Relaxed structures from a DFT study of CF3 adsorbed on α-cristobalite SiO2(101) with 2.4 OSiMe3 and 2.4 OH per nm²

They can include metastable forms and reference structures, such as a clean host or a free molecule. Learned potentials proposed many of the starting structures, and made any amorphous part.

A slab (C13F3H48O64Si36, net moment 1 μB), relaxed in r2SCAN+rVV10 with the first 40 atoms held:
164
Lattice="12.8567 0 0 -2.0524 12.6918 0 0 0 29" pbc="T T F"
H 7.08 2.814 5
H 3.353 5.987 5
H -0.375 9.16 5
H 8.755 12.333 5
H 1.73 0.184 5.474
H 10.859 3.357 5.474
H 7.132 6.53 5.474
H 3.405 9.703 5.474
O 5.86 1.102 6.332
O 2.133 4.275 6.332
O 11.262 7.448 6.332
O 7.535 10.621 6.332
Si 6.589 2.542 6.355
Si 2.862 5.715 6.355
Si -0.866 8.888 6.355
Si 8.264 12.061 6.355
Si 2.254 0.294 6.843
O 9.267 0.518 6.773
Si 11.383 3.467 6.843
O 5.539 3.691 6.773
Si 7.656 6.64 6.843
O 1.812 6.864 6.773
Si 3.929 9.813 6.843
O 10.941 10.037 6.773
O 0 2.816 6.898
O 9.129 5.989 6.898
O 5.402 9.162 6.898
O 1.675 12.335 6.898
Si 5.232 0.017 7.345
O 2.383 1.84 7.29
Si 1.505 3.19 7.345
O 11.512 5.013 7.29
Si 10.634 6.363 7.345
O 7.785 8.186 7.29
Si 6.907 9.536 7.345
O 4.058 11.358 7.29
O 7.806 2.577 7.414
O 4.078 5.75 7.414
O 0.351 8.923 7.414
O 9.48 12.096 7.414
Si 9.103 1.722 7.835
Si 5.377 4.891 7.847
Si 1.648 8.067 7.835
O 10.41 2.671 7.866
O 6.681 5.846 7.865
O 2.955 9.017 7.867
Si 10.78 11.235 7.854
O -0.774 12.191 7.865
O 5.265 0.625 8.841
O 1.524 3.808 8.847
O 10.669 7.009 8.826
O 6.943 10.162 8.842
O 8.873 1.125 9.31
O 5.189 4.297 9.335
O 1.427 7.453 9.307
O 10.611 10.636 9.347
O 9.616 5.072 10.214
O 5.855 8.251 10.238
Si 4.847 0.225 10.349
O 0.52 1.885 10.3
Si 10.25 6.557 10.316
Si 6.507 9.727 10.335
O 2.132 11.441 10.317
Si 1.135 3.377 10.357
O 11.109 0.592 10.611
O 3.643 6.899 10.649
Si 9.611 1.167 10.741
O 7.384 3.77 10.732
Si 2.149 7.495 10.745
Si 5.877 4.343 10.797
O -0.101 10.1 10.839
Si -1.612 10.676 10.837
O 3.764 1.279 10.9
O 9.139 7.564 10.914
O 5.406 10.744 10.94
O 0.016 4.373 10.978
Si 5.107 7.233 11.249
O 6.149 0.28 11.3
Si 12.551 0.895 11.282
O 9.699 2.676 11.322
O 2.422 3.469 11.323
Si 8.884 4.068 11.255
O 11.543 6.608 11.276
O 2.232 9.006 11.315
O 7.769 9.753 11.338
Si 1.414 10.406 11.323
O 5.952 5.863 11.363
O -1.574 12.185 11.417
O 8.759 0.243 11.742
O 5.007 3.442 11.804
O 1.288 6.586 11.753
O 10.35 9.746 11.808
Si 5.333 12.088 11.845
Si 3.648 2.563 11.872
Si -0.083 5.734 11.85
Si 9 8.859 11.88
O 12.408 1.527 12.77
H 12.011 2.4 12.847
O 8.932 4.676 12.757
O 5.033 7.844 12.752
O 1.497 11.07 12.801
H 8.451 5.49 12.931
H 4.69 8.737 12.86
O 3.4 2.101 13.384
O -0.314 5.415 13.41
O 8.737 8.366 13.381
H -0.027 8.467 13.388
O 5.14 11.711 13.395
H 1.126 10.583 13.539
H 7.623 2.146 13.614
H 11.155 8.254 13.885
H 5.936 1.753 13.954
H 3.902 5.054 14.2
C -0.67 8.15 14.216
H 9.858 0.373 14.343
H 6.831 6.061 14.284
H 6.393 9.899 14.318
F 10.26 11.579 14.349
F -0.648 12.561 14.287
C 6.949 1.705 14.355
H 0.945 3.714 14.416
H 2.233 6.869 14.526
C -1.312 11.476 14.614
H 5.261 4.071 14.738
Si -0.19 6.424 14.733
Si 5.408 12.651 14.752
Si 3.192 2.765 14.891
C 4.219 4.322 14.947
Si 8.053 8.127 14.872
H 8.387 5.624 15.03
C 7.564 6.339 15.049
H 0.84 2.099 15.105
H 5.631 8.528 15.119
H -0.51 8.835 15.053
C 6.522 9.157 15.105
H 6.996 2.34 15.245
C 1.376 3.047 15.163
C 7.222 12.671 15.18
C 1.566 6.558 15.334
H 7.622 11.69 15.434
H 10.525 5.648 15.69
H 1.954 5.633 15.754
H 3.326 11.84 15.779
H 4.181 4.808 15.925
F -1.117 11.179 15.897
H 3.332 0.58 16.041
H 9.444 0.64 16.035
C 11.562 5.682 16.029
H 7.056 6.221 16.011
H 1.614 7.324 16.114
H 10.223 8.066 16.119
H 6.578 9.688 16.058
H 9.517 9.684 16.11
C 4.371 11.883 16.091
H 4.864 1.449 16.18
C 3.782 1.565 16.181
H 1.197 3.477 16.152
H 11.875 4.656 16.232
C 9.287 8.618 16.176
H 4.699 10.864 16.298
H 11.596 6.238 16.969
H 4.419 12.45 17.024
H 3.486 1.923 17.172
H 8.852 8.437 17.163

A slab (C13F3H48O64Si36, net moment 1 μB), relaxed in r2SCAN+rVV10 with the first 40 atoms held:
164
Lattice="12.8567 0 0 -2.0524 12.6918 0 0 0 29" pbc="T T F"
H 7.08 2.814 5
H 3.353 5.987 5
H -0.375 9.16 5
H 8.755 12.333 5
H 1.73 0.184 5.474
H 10.859 3.357 5.474
H 7.132 6.53 5.474
H 3.405 9.703 5.474
O 5.86 1.102 6.332
O 2.133 4.275 6.332
O 11.262 7.448 6.332
O 7.535 10.621 6.332
Si 6.589 2.542 6.355
Si 2.862 5.715 6.355
Si -0.866 8.888 6.355
Si 8.264 12.061 6.355
Si 2.254 0.294 6.843
O 9.267 0.518 6.773
Si 11.383 3.467 6.843
O 5.539 3.691 6.773
Si 7.656 6.64 6.843
O 1.812 6.864 6.773
Si 3.929 9.813 6.843
O 10.941 10.037 6.773
O 0 2.816 6.898
O 9.129 5.989 6.898
O 5.402 9.162 6.898
O 1.675 12.335 6.898
Si 5.232 0.017 7.345
O 2.383 1.84 7.29
Si 1.505 3.19 7.345
O 11.512 5.013 7.29
Si 10.634 6.363 7.345
O 7.785 8.186 7.29
Si 6.907 9.536 7.345
O 4.058 11.358 7.29
O 7.806 2.577 7.414
O 4.078 5.75 7.414
O 0.351 8.923 7.414
O 9.48 12.096 7.414
Si 9.103 1.722 7.834
Si 5.377 4.891 7.847
Si 1.648 8.068 7.839
O 10.41 2.67 7.866
O 6.681 5.845 7.866
O 2.957 9.015 7.866
Si 10.778 11.235 7.854
O -0.774 12.19 7.865
O 5.275 0.638 8.835
O 1.53 3.803 8.848
O 10.67 7.003 8.829
O 6.935 10.15 8.847
O 8.875 1.12 9.307
O 5.185 4.294 9.334
O 1.43 7.478 9.321
O 10.595 10.64 9.345
O 9.614 5.064 10.214
O 2.14 11.402 10.242
Si 4.849 0.186 10.324
O 0.503 1.876 10.284
Si 10.253 6.548 10.319
O 5.884 8.222 10.263
Si 6.517 9.708 10.344
Si 1.132 3.362 10.353
O 11.101 0.574 10.624
Si 9.605 1.157 10.742
O 7.38 3.765 10.736
O 3.639 6.925 10.661
Si 5.868 4.321 10.8
Si 2.142 7.513 10.767
O -0.098 10.11 10.796
Si -1.612 10.67 10.828
O 3.741 1.205 10.903
O 9.145 7.556 10.921
O 0.026 4.367 10.975
O 5.41 10.716 10.957
O 6.131 0.238 11.299
Si 12.548 0.886 11.278
O 9.696 2.667 11.32
O 2.42 3.422 11.323
Si 8.883 4.061 11.256
O 11.546 6.592 11.28
Si 5.106 7.222 11.271
O 7.787 9.755 11.335
Si 1.409 10.416 11.304
O 5.917 5.83 11.39
O 2.217 9.016 11.364
O -1.563 12.18 11.414
O 8.744 0.235 11.735
O 5.005 3.379 11.78
O 1.288 6.581 11.759
O 10.363 9.738 11.808
Si 3.644 2.508 11.857
Si -0.078 5.723 11.856
Si 9.011 8.854 11.885
Si 5.329 12.066 11.85
O 12.426 1.517 12.767
O 8.934 4.664 12.759
O 5.041 7.829 12.775
O 1.469 11.035 12.802
H 12.039 2.394 12.855
H 8.447 5.473 12.941
H 4.652 8.7 12.898
H 1.125 11.921 12.952
O 3.398 2.01 13.364
O -0.307 5.374 13.407
O 8.739 8.367 13.385
O 5.14 11.714 13.406
H -0.036 8.475 13.529
H 7.639 2.152 13.604
H 5.954 1.757 13.947
H 11.121 8.158 13.89
H 3.83 4.998 14.126
H 6.782 6.074 14.209
H 9.876 0.402 14.304
C 6.967 1.714 14.348
C -0.724 8.079 14.282
H 6.392 9.894 14.288
F -0.605 12.458 14.264
H 0.927 3.639 14.399
F 10.274 11.543 14.38
H 2.194 6.816 14.616
C -1.297 11.388 14.621
H 5.223 4.055 14.653
Si -0.227 6.353 14.759
Si 5.434 12.662 14.752
Si 3.181 2.707 14.864
C 4.178 4.282 14.876
Si 8.032 8.109 14.863
H 8.304 5.601 15.007
C 7.494 6.331 14.999
C 9.308 -0.001 15.146
H 0.835 2.013 15.067
C 1.364 2.965 15.136
C 6.532 9.183 15.101
H 7.013 2.354 15.233
H 5.628 8.576 15.17
H -0.647 8.729 15.157
C 1.514 6.481 15.403
H 7.666 11.71 15.386
H 10.479 5.508 15.635
H 4.144 4.782 15.847
H 1.9 5.55 15.812
H 3.381 11.814 15.814
H 6.952 6.218 15.943
F -1.085 11.111 15.899
H 9.488 0.654 16.004
C 11.505 5.548 16.003
H 6.63 9.751 16.028
H 3.358 0.544 16.055
H 1.183 3.381 16.13
H 9.562 9.575 16.137
C 4.425 11.908 16.119
H 4.882 1.431 16.155
C 3.799 1.536 16.167
H 11.831 4.521 16.181
H 1.539 7.233 16.197
H 10.16 7.914 16.163
C 9.261 8.526 16.196
H 4.787 10.909 16.363
H 11.506 6.072 16.961
H 4.457 12.51 17.03
H 3.511 1.912 17.153
H 8.788 8.375 17.17

A slab (C13F3H48O64Si36, net moment 1 μB), relaxed in r2SCAN+rVV10 with the first 40 atoms held:
164
Lattice="12.8567 0 0 -2.0524 12.6918 0 0 0 29" pbc="T T F"
H 7.08 2.814 5
H 3.353 5.987 5
H -0.375 9.16 5
H 8.755 12.333 5
H 1.73 0.184 5.474
H 10.859 3.357 5.474
H 7.132 6.53 5.474
H 3.405 9.703 5.474
O 5.86 1.102 6.332
O 2.133 4.275 6.332
O 11.262 7.448 6.332
O 7.535 10.621 6.332
Si 6.589 2.542 6.355
Si 2.862 5.715 6.355
Si -0.866 8.888 6.355
Si 8.264 12.061 6.355
Si 2.254 0.294 6.843
O 9.267 0.518 6.773
Si 11.383 3.467 6.843
O 5.539 3.691 6.773
Si 7.656 6.64 6.843
O 1.812 6.864 6.773
Si 3.929 9.813 6.843
O 10.941 10.037 6.773
O 0 2.816 6.898
O 9.129 5.989 6.898
O 5.402 9.162 6.898
O 1.675 12.335 6.898
Si 5.232 0.017 7.345
O 2.383 1.84 7.29
Si 1.505 3.19 7.345
O 11.512 5.013 7.29
Si 10.634 6.363 7.345
O 7.785 8.186 7.29
Si 6.907 9.536 7.345
O 4.058 11.358 7.29
O 7.806 2.577 7.414
O 4.078 5.75 7.414
O 0.351 8.923 7.414
O 9.48 12.096 7.414
Si 9.104 1.72 7.84
Si 5.376 4.891 7.846
Si 1.649 8.07 7.835
O 10.41 2.672 7.866
O 6.682 5.843 7.866
O 2.958 9.015 7.865
Si 10.778 11.235 7.851
O -0.774 12.19 7.865
O 5.288 0.632 8.839
O 10.678 6.99 8.833
O 6.963 10.152 8.84
O 1.496 3.805 8.854
O 8.894 1.123 9.321
O 5.166 4.296 9.331
O 1.419 7.489 9.316
O 10.585 10.631 9.337
O 9.609 5.066 10.246
O 5.9 8.211 10.235
O 2.108 11.4 10.209
Si 4.835 0.175 10.319
O 0.458 1.896 10.296
Si 10.253 6.549 10.324
Si 6.521 9.7 10.324
Si 1.106 3.375 10.367
O 3.639 6.943 10.629
O 11.081 0.579 10.718
O 7.361 3.77 10.712
Si 9.579 1.16 10.78
Si 5.85 4.324 10.796
Si 2.143 7.528 10.754
O -0.11 10.08 10.78
Si -1.614 10.667 10.816
O 3.73 1.206 10.882
O 9.145 7.574 10.895
O 5.394 10.715 10.88
O 0.02 4.371 11.046
Si 5.103 7.231 11.249
O 6.092 0.198 11.33
Si 12.559 0.878 11.306
O 2.413 3.42 11.314
Si 8.848 4.069 11.272
O 11.536 6.598 11.298
O 7.767 9.757 11.343
Si 1.39 10.42 11.285
O 9.649 2.67 11.363
O 5.897 5.832 11.389
O 2.215 9.029 11.363
O -1.529 12.183 11.373
O 1.296 6.588 11.738
O 8.696 0.232 11.754
Si 3.634 2.504 11.843
O 4.995 3.375 11.778
O 10.344 9.765 11.806
Si 5.306 12.019 11.834
Si -0.078 5.752 11.891
Si 9.005 8.862 11.872
O 5.019 7.86 12.741
O 12.532 1.453 12.82
O 8.836 4.691 12.772
O 1.435 11.073 12.77
H 8.447 5.564 12.891
H 4.661 8.746 12.853
H 1.068 11.955 12.891
H 12.067 2.277 12.991
H 0.048 8.598 13.201
O 3.387 1.992 13.346
O 8.739 8.337 13.358
O 5.137 11.541 13.359
O -0.277 5.521 13.476
H 7.568 1.95 13.774
H 5.865 1.513 13.942
H 11.3 8.327 13.863
H 2.492 6.877 14.115
C -0.494 8.305 14.102
H 4.083 4.902 14.233
F 10.341 2.664 14.301
C 6.84 1.464 14.431
H 1.036 3.765 14.36
H 9.775 0.028 14.55
H 6.331 9.679 14.557
Si 0.078 6.636 14.684
H 5.375 3.829 14.762
Si 5.285 12.398 14.785
Si 3.21 2.658 14.865
H -0.298 9.074 14.853
C 4.347 4.133 14.964
H 7.499 5.886 14.991
H 9.262 5.929 15.048
C 1.906 6.712 15.021
H 5.846 8.054 15.021
Si 8.305 8.227 14.952
H 0.824 2.164 15.069
C 1.421 3.078 15.114
C 6.572 8.844 15.215
H 6.793 2.054 15.349
C 8.358 6.423 15.406
C 7.061 12.391 15.355
C 10.274 3.304 15.454
H 2.272 5.807 15.505
H 9.689 10.205 15.527
H 3.14 11.505 15.602
H 2.104 7.55 15.697
H 7.399 11.413 15.695
H 3.115 0.436 15.935
F 9.05 3.275 15.945
H 4.319 4.597 15.953
C 9.508 9.222 15.97
C 4.161 11.538 15.99
H 4.724 1.135 16.136
C 3.661 1.365 16.122
H 1.267 3.53 16.097
H 10.471 8.723 16.073
H 4.492 10.509 16.14
H 9.236 0.397 16.189
H 10.996 6.091 16.17
H 6.451 9.178 16.249
F 11.139 2.805 16.32
C -0.774 6.104 16.25
H 8.317 6.298 16.491
H -0.444 5.111 16.56
H 9.106 9.38 16.975
H 4.14 12.031 16.964
H 3.379 1.712 17.12
H -0.51 6.802 17.051

A slab (C13F3H48O64Si36, net moment 1 μB), relaxed in r2SCAN+rVV10 with the first 40 atoms held:
164
Lattice="12.8567 0 0 -2.0524 12.6918 0 0 0 29" pbc="T T F"
H 7.08 2.814 5
H 3.353 5.987 5
H -0.375 9.16 5
H 8.755 12.333 5
H 1.73 0.184 5.474
H 10.859 3.357 5.474
H 7.132 6.53 5.474
H 3.405 9.703 5.474
O 5.86 1.102 6.332
O 2.133 4.275 6.332
O 11.262 7.448 6.332
O 7.535 10.621 6.332
Si 6.589 2.542 6.355
Si 2.862 5.715 6.355
Si -0.866 8.888 6.355
Si 8.264 12.061 6.355
Si 2.254 0.294 6.843
O 9.267 0.518 6.773
Si 11.383 3.467 6.843
O 5.539 3.691 6.773
Si 7.656 6.64 6.843
O 1.812 6.864 6.773
Si 3.929 9.813 6.843
O 10.941 10.037 6.773
O 0 2.816 6.898
O 9.129 5.989 6.898
O 5.402 9.162 6.898
O 1.675 12.335 6.898
Si 5.232 0.017 7.345
O 2.383 1.84 7.29
Si 1.505 3.19 7.345
O 11.512 5.013 7.29
Si 10.634 6.363 7.345
O 7.785 8.186 7.29
Si 6.907 9.536 7.345
O 4.058 11.358 7.29
O 7.806 2.577 7.414
O 4.078 5.75 7.414
O 0.351 8.923 7.414
O 9.48 12.096 7.414
Si 9.104 1.724 7.833
Si 5.376 4.891 7.847
Si 1.648 8.068 7.841
O 10.411 2.671 7.866
O 6.681 5.845 7.866
O 2.957 9.015 7.866
Si 10.778 11.235 7.853
O -0.773 12.189 7.865
O 5.281 0.639 8.833
O 1.544 3.806 8.844
O 10.685 6.994 8.832
O 6.913 10.144 8.854
O 8.877 1.129 9.308
O 5.182 4.291 9.333
O 1.423 7.484 9.326
O 10.581 10.643 9.343
O 9.566 5.081 10.206
O 2.1 11.421 10.231
Si 4.822 0.2 10.314
O 0.469 1.894 10.265
Si 1.111 3.375 10.34
Si 10.229 6.554 10.315
O 5.833 8.244 10.281
Si 6.482 9.722 10.357
O 11.084 0.578 10.657
Si 9.592 1.175 10.749
O 3.602 6.926 10.706
O 7.355 3.756 10.768
Si 5.847 4.328 10.806
Si 2.109 7.53 10.784
O -0.123 10.102 10.794
Si -1.63 10.68 10.828
O 3.715 1.241 10.854
O 0.006 4.401 10.921
O 9.126 7.591 10.871
O 5.387 10.743 10.976
O 6.083 0.249 11.314
Si 12.544 0.897 11.276
O 9.688 2.688 11.322
O 2.376 3.429 11.343
Si 8.862 4.075 11.263
O 11.491 6.582 11.319
Si 5.077 7.227 11.29
Si 1.377 10.434 11.298
O 5.91 5.844 11.375
O 2.197 9.04 11.367
O 7.751 9.761 11.352
O -1.558 12.196 11.396
O 8.705 0.27 11.731
Si 3.614 2.516 11.844
O 4.963 3.407 11.789
O 1.233 6.618 11.777
O 10.331 9.766 11.811
Si -0.109 5.719 11.854
Si 8.991 8.862 11.868
Si 5.294 12.096 11.863
O 12.461 1.524 12.768
O 8.926 4.693 12.762
O 5.035 7.808 12.803
O 1.419 11.084 12.787
H 12.105 2.412 12.872
H 8.424 5.494 12.943
H 1.079 11.977 12.903
H 4.476 8.568 12.987
O 3.375 1.963 13.334
O -0.309 5.283 13.388
O 8.747 8.325 13.357
O 5.124 11.805 13.438
H 7.62 2.273 13.457
H -0.05 8.339 13.657
H 11.081 8.026 13.857
H 6.013 1.83 14.027
H 6.617 6.18 14.078
H 6.249 9.742 14.079
H 3.671 4.913 14.22
H 9.964 1.028 14.272
C 7.071 1.836 14.295
C -0.804 7.936 14.34
F 2.768 8.975 14.308
H 7.95 11.965 14.267
H 0.842 3.42 14.495
Si 7.692 0.12 14.676
H 5.111 4.039 14.739
C 9.562 0.14 14.764
Si -0.37 6.186 14.793
Si 7.988 8.121 14.817
Si 3.143 2.572 14.869
C 7.283 6.398 14.917
H 2.069 6.568 14.934
H 0.84 1.739 15.023
C 4.052 4.196 14.953
H 8.039 5.614 14.993
C 6.646 9.382 15.026
H 7.205 2.506 15.149
C 1.317 2.71 15.172
H -0.808 8.578 15.223
H 10.265 5.278 15.386
C 2.681 9.754 15.374
C 1.293 6.237 15.627
H 5.816 8.965 15.601
H 7.033 10.242 15.574
F 1.427 10.025 15.672
H 9.914 0.145 15.799
H 3.535 0.329 15.83
H 6.669 6.333 15.82
H 3.972 4.661 15.938
C 11.248 5.298 15.86
H 11.571 4.261 15.988
H 1.598 5.278 16.043
C 3.846 1.348 16.077
H 4.934 1.375 16.102
H 9.69 9.373 16.094
H 1.12 3.03 16.199
H 10.005 7.639 16.218
C 9.22 8.391 16.186
H 3.818 12.057 16.174
C 4.897 12.184 16.264
H 1.255 6.96 16.448
F 3.3 9.2 16.406
H 5.323 11.231 16.575
H 11.148 5.741 16.853
H 7.129 0.216 17.064
H 3.484 1.565 17.086
H 8.691 8.366 17.144

A slab (C13F3H48O64Si36, net moment 1 μB), relaxed in r2SCAN+rVV10 with the first 40 atoms held:
164
Lattice="12.8567 0 0 -2.0524 12.6918 0 0 0 29" pbc="T T F"
H 7.08 2.814 5
H 3.353 5.987 5
H -0.375 9.16 5
H 8.755 12.333 5
H 1.73 0.184 5.474
H 10.859 3.357 5.474
H 7.132 6.53 5.474
H 3.405 9.703 5.474
O 5.86 1.102 6.332
O 2.133 4.275 6.332
O 11.262 7.448 6.332
O 7.535 10.621 6.332
Si 6.589 2.542 6.355
Si 2.862 5.715 6.355
Si -0.866 8.888 6.355
Si 8.264 12.061 6.355
Si 2.254 0.294 6.843
O 9.267 0.518 6.773
Si 11.383 3.467 6.843
O 5.539 3.691 6.773
Si 7.656 6.64 6.843
O 1.812 6.864 6.773
Si 3.929 9.813 6.843
O 10.941 10.037 6.773
O 0 2.816 6.898
O 9.129 5.989 6.898
O 5.402 9.162 6.898
O 1.675 12.335 6.898
Si 5.232 0.017 7.345
O 2.383 1.84 7.29
Si 1.505 3.19 7.345
O 11.512 5.013 7.29
Si 10.634 6.363 7.345
O 7.785 8.186 7.29
Si 6.907 9.536 7.345
O 4.058 11.358 7.29
O 7.806 2.577 7.414
O 4.078 5.75 7.414
O 0.351 8.923 7.414
O 9.48 12.096 7.414
Si 9.104 1.72 7.841
Si 5.376 4.892 7.847
Si 1.649 8.069 7.839
O 10.409 2.671 7.867
O 6.681 5.844 7.866
O 2.957 9.016 7.865
Si 10.777 11.235 7.85
O -0.773 12.187 7.866
O 5.266 0.641 8.835
O 1.53 3.819 8.842
O 10.671 6.996 8.829
O 6.955 10.148 8.845
O 8.896 1.119 9.323
O 5.172 4.299 9.334
O 1.429 7.496 9.327
O 10.569 10.634 9.335
O 0.428 1.914 10.222
O 9.558 5.106 10.249
O 2.091 11.416 10.222
Si 4.803 0.198 10.315
Si 1.086 3.388 10.337
Si 10.227 6.577 10.322
O 5.865 8.243 10.267
Si 6.506 9.725 10.336
O 3.621 6.954 10.689
O 11.068 0.579 10.751
Si 9.575 1.183 10.785
O 7.343 3.765 10.76
Si 5.834 4.331 10.808
Si 2.124 7.541 10.781
O -0.132 10.08 10.774
Si -1.629 10.685 10.812
O 3.696 1.223 10.886
O -0.004 4.416 10.945
O 9.136 7.629 10.875
O 5.394 10.765 10.883
O 6.071 0.249 11.314
Si 12.566 0.907 11.269
O 9.665 2.7 11.336
O 2.357 3.417 11.333
Si 8.84 4.088 11.287
O 11.508 6.624 11.297
Si 5.094 7.243 11.282
Si 1.361 10.431 11.287
O -1.515 12.213 11.339
O 5.891 5.843 11.393
O 2.196 9.049 11.378
O 7.742 9.784 11.369
O 8.675 0.281 11.776
O 4.95 3.397 11.78
O 1.258 6.615 11.763
O 10.319 9.815 11.823
Si 5.281 12.075 11.823
Si 3.593 2.516 11.854
Si -0.107 5.752 11.857
Si 8.992 8.89 11.883
O -0.248 1.53 12.76
O 8.867 4.686 12.792
O 5.049 7.855 12.785
O 1.375 11.103 12.767
H 4.712 8.749 12.903
H 0.965 11.969 12.862
H 12 2.232 13.012
H 8.419 5.519 12.963
O 5.055 11.609 13.349
O 3.363 2.004 13.363
O -0.325 5.406 13.409
O 8.744 8.346 13.366
H 0.001 8.479 13.458
H 11.156 8.213 13.842
H 5.879 1.776 13.863
H 7.643 1.804 13.954
H 3.826 4.995 14.111
H 8.261 12.435 14.051
C -0.688 8.13 14.233
H 0.848 3.628 14.343
H 6.56 10.024 14.308
F 10.488 2.338 14.437
H 6.797 6.143 14.39
C 6.733 1.495 14.479
H 2.208 6.824 14.593
H 5.195 4.033 14.663
Si -0.224 6.402 14.749
H 9.906 12.689 14.677
Si 4.773 12.367 14.783
C 10.893 0.02 14.932
Si 3.12 2.725 14.853
C 4.15 4.278 14.869
Si 8.098 8.179 14.888
H 0.801 2.013 15.048
H 5.694 8.675 15.045
H 2.482 11.497 15.033
C 1.301 2.982 15.095
H 8.363 5.671 15.092
C 7.563 6.411 15.125
H -0.594 8.822 15.074
C 6.609 9.268 15.091
C 10.496 1.372 15.382
H 6.696 2.062 15.411
C 1.523 6.506 15.383
C 3.408 11.445 15.606
H 10.479 5.597 15.653
H 3.709 10.394 15.652
H 8.632 11.999 15.727
F 6.065 12.171 15.71
H 4.11 4.784 15.836
H 1.891 5.569 15.796
H 9.766 9.681 15.923
C 11.51 5.628 16.009
H 6.633 9.791 16.047
H 3.149 0.601 16.121
H 1.102 3.407 16.082
H 7.088 6.327 16.108
C 9.385 8.679 16.136
C 3.65 1.567 16.208
H 11.817 4.595 16.19
H 1.564 7.26 16.175
H 10.234 7.999 16.169
H 4.722 1.394 16.253
F 11.142 1.835 16.461
H 3.22 11.787 16.623
H 11.528 6.157 16.964
H 8.93 8.7 17.13
H 3.344 2.004 17.163

A slab (C13F3H48O64Si36, net moment 1 μB), relaxed in r2SCAN+rVV10 with the first 40 atoms held:
164
Lattice="12.8567 0 0 -2.0524 12.6918 0 0 0 29" pbc="T T F"
H 7.08 2.814 5
H 3.353 5.987 5
H -0.375 9.16 5
H 8.755 12.333 5
H 1.73 0.184 5.474
H 10.859 3.357 5.474
H 7.132 6.53 5.474
H 3.405 9.703 5.474
O 5.86 1.102 6.332
O 2.133 4.275 6.332
O 11.262 7.448 6.332
O 7.535 10.621 6.332
Si 6.589 2.542 6.355
Si 2.862 5.715 6.355
Si -0.866 8.888 6.355
Si 8.264 12.061 6.355
Si 2.254 0.294 6.843
O 9.267 0.518 6.773
Si 11.383 3.467 6.843
O 5.539 3.691 6.773
Si 7.656 6.64 6.843
O 1.812 6.864 6.773
Si 3.929 9.813 6.843
O 10.941 10.037 6.773
O 0 2.816 6.898
O 9.129 5.989 6.898
O 5.402 9.162 6.898
O 1.675 12.335 6.898
Si 5.232 0.017 7.345
O 2.383 1.84 7.29
Si 1.505 3.19 7.345
O 11.512 5.013 7.29
Si 10.634 6.363 7.345
O 7.785 8.186 7.29
Si 6.907 9.536 7.345
O 4.058 11.358 7.29
O 7.806 2.577 7.414
O 4.078 5.75 7.414
O 0.351 8.923 7.414
O 9.48 12.096 7.414
Si 9.104 1.724 7.833
Si 5.376 4.891 7.847
Si 1.648 8.068 7.841
O 10.411 2.671 7.866
O 6.681 5.845 7.866
O 2.957 9.015 7.866
Si 10.778 11.235 7.853
O -0.773 12.189 7.865
O 5.281 0.639 8.832
O 1.543 3.805 8.844
O 10.686 6.994 8.831
O 6.913 10.145 8.854
O 8.877 1.128 9.307
O 5.182 4.29 9.333
O 1.425 7.484 9.326
O 10.581 10.643 9.344
O 9.564 5.083 10.204
O 2.099 11.422 10.232
Si 4.82 0.202 10.313
O 0.468 1.896 10.267
Si 1.11 3.377 10.341
Si 10.228 6.556 10.315
O 5.83 8.246 10.282
Si 6.48 9.724 10.356
O 11.083 0.578 10.657
Si 9.591 1.177 10.749
O 3.602 6.926 10.711
O 7.355 3.755 10.768
Si 5.847 4.328 10.805
Si 2.109 7.531 10.786
O -0.124 10.102 10.796
Si -1.631 10.68 10.829
O 3.713 1.242 10.854
O 0.005 4.403 10.921
O 9.125 7.594 10.868
O 5.386 10.746 10.974
O 6.082 0.252 11.314
Si 12.543 0.897 11.277
O 9.69 2.69 11.321
O 2.375 3.431 11.343
Si 8.861 4.076 11.262
O 11.488 6.583 11.319
Si 5.079 7.227 11.291
Si 1.377 10.436 11.299
O 5.912 5.845 11.373
O 2.197 9.042 11.367
O 7.749 9.763 11.351
O -1.558 12.197 11.396
O 8.704 0.273 11.732
Si 3.613 2.517 11.844
O 4.962 3.408 11.789
O 1.23 6.621 11.778
O 10.329 9.767 11.811
Si -0.11 5.721 11.855
Si 8.989 8.863 11.867
Si 5.293 12.099 11.863
O 12.458 1.523 12.769
O 8.926 4.694 12.76
O 5.043 7.805 12.806
O 1.42 11.085 12.788
H 12.103 2.411 12.875
H 8.426 5.496 12.941
H 1.08 11.978 12.905
H 4.494 8.573 12.993
O 3.375 1.966 13.335
O -0.311 5.286 13.389
O 8.743 8.323 13.354
O 5.121 11.807 13.437
H 7.626 2.274 13.463
H -0.052 8.342 13.652
H 11.078 8.03 13.849
H 6.014 1.836 14.024
H 6.623 6.172 14.092
H 6.277 9.769 14.072
H 9.964 0.993 14.246
H 3.66 4.924 14.199
C 7.071 1.838 14.297
C -0.808 7.941 14.334
F 2.775 8.978 14.309
H 7.94 11.931 14.332
H 0.837 3.426 14.49
Si 7.684 0.119 14.679
H 5.104 4.057 14.719
C 9.553 0.133 14.779
Si -0.374 6.192 14.792
Si 7.987 8.121 14.816
Si 3.141 2.586 14.865
C 4.045 4.213 14.935
C 7.295 6.394 14.925
H 2.064 6.576 14.938
H 0.842 1.746 15.023
H 8.056 5.614 14.995
C 6.631 9.37 15.02
H 7.203 2.506 15.153
C 1.315 2.719 15.169
H -0.813 8.584 15.216
H 10.259 5.286 15.382
C 2.677 9.753 15.376
H 5.776 8.928 15.536
C 1.287 6.244 15.629
H 6.988 10.207 15.621
F 1.42 10.016 15.667
H 9.895 0.19 15.816
H 6.689 6.326 15.833
H 3.532 0.355 15.856
H 3.967 4.685 15.918
C 11.241 5.308 15.858
H 11.563 4.271 15.991
H 1.592 5.287 16.047
C 3.849 1.376 16.086
H 4.937 1.399 16.103
H 9.682 9.394 16.081
H 1.117 3.04 16.195
H 10.009 7.663 16.216
C 9.218 8.409 16.181
H 3.796 12.065 16.163
C 4.876 12.182 16.26
H 1.246 6.968 16.45
F 3.293 9.201 16.41
H 5.291 11.224 16.568
H 11.139 5.753 16.85
H 7.11 0.208 17.066
H 3.495 1.61 17.093
H 8.693 8.388 17.14
